Relaxed surfaces of InHf3S6 (Cm)

Miller indices refer to the conventional cell with roughly a = 6.2 Å, b = 10.8 Å, c = 7.8 Å, beta = 105.4°. A slab's termination, or an adsorbate's site, needn't be the most stable one. Unless it was free, the lattice is the bulk crystal's, which may come from another functional.

A (001) slab (12 Hf, 4 In and 24 S atoms), relaxed in r2SCAN+rVV10 with the first 14 atoms held:
40
Lattice="6.2219 0 0 0.0057 10.78 0 0 0 30.1676" pbc="T T F"
S 2.086 0.004 12.8
S 5.183 1.809 12.8
S 2.069 3.581 12.798
S 5.2 5.394 12.8
S 2.075 7.199 12.8
S 5.183 8.971 12.798
In 1.034 1.79 15.084
In 4.148 7.18 15.084
S 2.065 0.001 17.412
S 5.191 1.79 17.412
S 2.067 3.578 17.421
S 5.179 5.391 17.412
S 2.083 7.18 17.412
S 5.181 8.968 17.421
In 6.224 10.775 7.805
S 4.162 0 9.819
S 1.03 1.779 9.834
S 4.148 3.591 9.835
S 1.045 5.391 9.838
S 4.151 7.191 9.842
S 1.035 9 9.827
Hf 3.118 1.81 11.302
Hf 6.219 3.609 11.292
Hf 3.118 5.389 11.3
Hf 6.222 7.171 11.292
Hf 3.119 8.972 11.304
Hf 6.215 0 11.385
Hf 1.031 8.975 18.848
Hf 4.135 0.014 18.865
Hf 4.154 3.586 18.907
Hf 1.043 5.363 18.889
Hf 4.136 7.156 18.932
Hf 1.045 1.812 18.956
S 3.124 1.782 20.375
S 6.219 3.599 20.379
S 3.103 5.378 20.376
S 0.009 7.194 20.39
S 3.104 8.989 20.386
S 6.216 10.752 20.386
In 5.171 8.973 22.354

A (001) slab (6 Hf, 2 In and 12 S atoms), relaxed in r2SCAN+rVV10 with the first 7 atoms held:
20
Lattice="6.2248 0 0 -3.1124 5.3875 0 0 0 27.8841" pbc="T T F"
Hf 3.112 1.798 11.293
Hf -0.001 3.59 11.293
Hf 0.002 0 11.358
S 2.089 0 12.798
S 5.177 1.804 12.8
S 2.065 3.583 12.8
In 4.157 0 15.084
In 6.224 0 7.83
S 4.157 0 9.806
S 1.033 1.789 9.799
S -2.079 3.599 9.799
S 2.094 0 17.408
S 5.189 1.786 17.408
S 2.077 3.601 17.408
Hf 1.045 1.796 18.883
Hf -2.068 3.592 18.883
Hf 4.157 0 18.96
S 0.023 0 20.349
S 3.111 1.81 20.349
S -0.001 3.578 20.349
